Relaxed surfaces of CaHf31C16N16 (R3m)

Miller indices refer to the conventional cell with roughly a = 13.0 Å, c = 15.9 Å. A slab's termination, or an adsorbate's site, needn't be the most stable one. Unless it was free, the lattice is the bulk crystal's, which may come from another functional.

A (10-11) slab (16 C, 1 Ca, 31 Hf and 16 N atoms), relaxed in RPBE with the first 32 atoms held:
64
Lattice="9.2795 0 0 -0.0029 9.2795 0 0 0 22.0222" pbc="T T F"
Ca 9.246 0.033 5.971
C 2.41 0.024 6.279
N 0.007 2.431 6.296
C 4.629 2.35 6.271
N 2.339 4.638 6.295
C 6.928 4.65 6.271
N 4.639 6.939 6.295
C 9.253 6.869 6.279
N 6.846 9.272 6.296
Hf 4.643 0.007 6.387
Hf 2.342 2.309 6.422
Hf 6.933 2.346 6.403
Hf 4.641 4.637 6.419
Hf 9.271 4.636 6.387
Hf 6.968 6.937 6.422
Hf 2.308 6.97 6.395
C 4.637 0.003 8.602
Hf 6.943 0.017 8.61
N 2.319 2.325 8.598
Hf 4.652 2.309 8.583
C 6.954 2.324 8.598
Hf 9.262 2.336 8.61
N 4.635 4.643 8.597
Hf 6.969 4.627 8.583
C 9.276 4.642 8.602
Hf 2.302 4.657 8.608
Hf 0.008 6.949 8.571
C 2.316 6.962 8.596
Hf 4.621 6.976 8.608
N 6.953 6.96 8.598
Hf 2.328 9.27 8.571
N 9.278 0.002 8.688
C 6.955 0.003 10.943
Hf 9.246 0.034 10.896
Hf 6.972 2.306 10.872
C 9.276 2.324 10.943
Hf 2.292 2.353 10.883
Hf 0.018 4.621 10.873
C 2.314 4.644 10.943
Hf 4.608 4.67 10.878
Hf 2.34 6.937 10.872
C 4.633 6.964 10.943
Hf 6.924 6.987 10.883
Hf 4.656 9.26 10.873
N 2.315 0.004 10.972
N 4.633 2.323 10.975
N 6.955 4.646 10.975
N 9.273 6.965 10.972
Hf 2.305 0.018 13.109
Hf 0.004 2.319 13.133
Hf 4.623 2.338 13.103
Hf 2.325 4.635 13.125
Hf 6.94 4.656 13.103
Hf 4.642 6.953 13.125
Hf 9.259 6.975 13.109
Hf 6.958 9.275 13.133
N 4.626 0.013 13.221
N 6.947 2.331 13.239
C 4.643 4.635 13.249
N 9.265 4.654 13.221
N 2.303 6.975 13.23
C 2.323 2.315 13.257
C 6.962 6.956 13.257
C 0.002 9.275 13.255

A (10-11) slab with C added as an adsorbate (17 C, 1 Ca, 31 Hf and 16 N atoms), relaxed in RPBE with the first 32 atoms held:
65
Lattice="9.2795 0 0 -0.0029 9.2795 0 0 0 22.0222" pbc="T T F"
Ca 9.246 0.033 5.971
C 2.41 0.024 6.279
N 0.007 2.431 6.296
C 4.629 2.35 6.271
N 2.339 4.638 6.295
C 6.928 4.65 6.271
N 4.639 6.939 6.295
C 9.253 6.869 6.279
N 6.846 9.272 6.296
Hf 4.643 0.007 6.387
Hf 2.342 2.309 6.422
Hf 6.933 2.346 6.403
Hf 4.641 4.637 6.419
Hf 9.271 4.636 6.387
Hf 6.968 6.937 6.422
Hf 2.308 6.97 6.395
C 4.637 0.003 8.602
Hf 6.943 0.017 8.61
N 2.319 2.325 8.598
Hf 4.652 2.309 8.583
C 6.954 2.324 8.598
Hf 9.262 2.336 8.61
N 4.635 4.643 8.597
Hf 6.969 4.627 8.583
C 9.276 4.642 8.602
Hf 2.302 4.657 8.608
Hf 0.008 6.949 8.571
C 2.316 6.962 8.596
Hf 4.621 6.976 8.608
N 6.953 6.96 8.598
Hf 2.328 9.27 8.571
N 9.278 0.002 8.688
C 6.954 0.017 10.945
Hf 9.249 0.023 10.909
C 0 2.326 10.937
Hf 2.292 2.341 10.882
Hf 6.976 2.3 10.883
Hf 0.021 4.633 10.885
C 2.317 4.645 10.941
Hf 4.611 4.664 10.879
Hf 2.316 6.947 10.881
Hf 6.946 6.981 10.946
Hf 4.658 9.271 10.883
N 2.318 0.007 10.957
N 4.636 2.324 10.964
N 6.953 4.625 10.978
N 0.014 6.966 10.962
C 4.62 6.963 10.952
Hf 2.311 0.039 13.108
Hf 0.027 2.322 13.13
Hf 4.616 2.336 13.103
Hf 2.323 4.627 13.125
C 6.953 6.954 13.06
N 4.618 0.025 13.214
Hf 6.983 0.022 13.203
N 6.946 2.341 13.244
Hf 6.944 4.609 13.154
N 9.277 4.646 13.218
Hf 0.009 6.995 13.192
N 2.315 6.972 13.24
Hf 4.597 6.954 13.168
C 0.026 0.015 13.255
C 2.33 2.321 13.253
C 4.65 4.641 13.253
C 7.106 7.086 14.419
